Relaxed structures from a DFT study of the aqueous cleavage of the Ti-N bond of Ti(OH)3-NHTi(OH)3 (a cluster model of the oxidised surface of a nitride of Ti) by F⁻; 3 further explicit waters

They can include metastable forms and fragments. Learned potentials proposed many of the starting structures.

The reactants' complex (1 F, 13 H, 1 N, 9 O and 2 Ti atoms, charge -1, singlet), relaxed in B3LYP-D4 in a continuum of water:
26
pbc="F F F"
O 1.127 1.256 1.494
Ti 1.882 0.587 0.136
O 3.552 1.32 -0.225
O 1.946 -1.253 0.191
N 0.564 0.948 -1.423
Ti -0.887 -0.597 -1.666
O 0.453 -1.686 -2.406
O -1.885 -0.205 -2.922
O -1.608 -2.273 -0.621
F 0 -2.761 1.175
O -1.011 2.826 0.761
O -1.827 0.358 -0.014
O -0.859 -0.53 2.3
H -0.952 -2.539 0.143
H 3.905 2.095 0.236
H 1.266 -1.834 0.622
H 0.121 1.865 -1.308
H 1.176 -1.862 -1.775
H 1.095 0.999 -2.299
H -2.485 -2.187 -0.214
H -0.211 2.368 1.125
H -1.503 3.138 1.534
H -1.569 -0.045 0.87
H -1.671 1.328 0.135
H -0.515 -1.407 1.99
H -0.105 0.09 2.16

The products' complex (1 F, 13 H, 1 N, 9 O and 2 Ti atoms, charge -1, singlet), relaxed in B3LYP-D4 in a continuum of water:
26
pbc="F F F"
O 3.241 -2.887 0.498
Ti 1.879 -1.636 0.495
O 2.426 0.009 1.09
O 1.042 -1.538 -0.959
N 0.383 -2.185 1.909
Ti -0.969 1.741 1.061
O -1.454 3.334 1.893
O -2.108 1.282 -0.096
O 0.686 1.96 0.239
F -0.859 0.395 2.348
O -1.765 -1.443 -0.781
O -1.797 1.401 -2.785
O 0.905 0.891 -2.282
H 3.392 -3.528 -0.213
H -1.93 -0.508 -0.533
H -0.028 1.023 -2.566
H -0.254 -2.909 1.563
H -2.3 3.775 1.721
H -0.184 -1.349 2.123
H 0.783 1.678 -0.707
H -0.787 -1.496 -0.86
H 0.775 -2.522 2.794
H -1.974 1.419 -1.808
H 1.881 0.792 0.823
H 0.934 -0.013 -1.887
H -1.918 2.315 -3.08

An intermediate (1 F, 13 H, 1 N, 9 O and 2 Ti atoms, charge -1, singlet), relaxed in B3LYP-D4 in a continuum of water:
26
pbc="F F F"
O 1.777 -0.87 -1.342
Ti 1.805 -0.322 0.411
O 3.551 -0.081 0.999
O 0.89 -1.327 1.428
N 0.803 1.476 0.41
Ti -0.733 1.695 -1.071
O -1.801 0.376 0.293
O -1.539 3.094 -0.697
O 0.585 2.187 -2.334
F -1.701 0.63 -2.333
O -1.264 -2.311 0.164
O -1.007 0.028 2.879
O -0.562 -1.857 -2.464
H 0.992 -1.286 -1.775
H 3.867 -0.378 1.865
H 0.419 1.647 1.344
H 1.475 2.23 0.237
H -1.597 0.436 1.26
H -0.453 -2.081 0.696
H 0.755 3.127 -2.487
H -1.736 -0.594 0.112
H -1.787 -2.925 0.7
H -0.25 -0.473 2.482
H -0.599 0.762 3.363
H -0.882 -2.196 -1.599
H -1.007 -0.986 -2.541
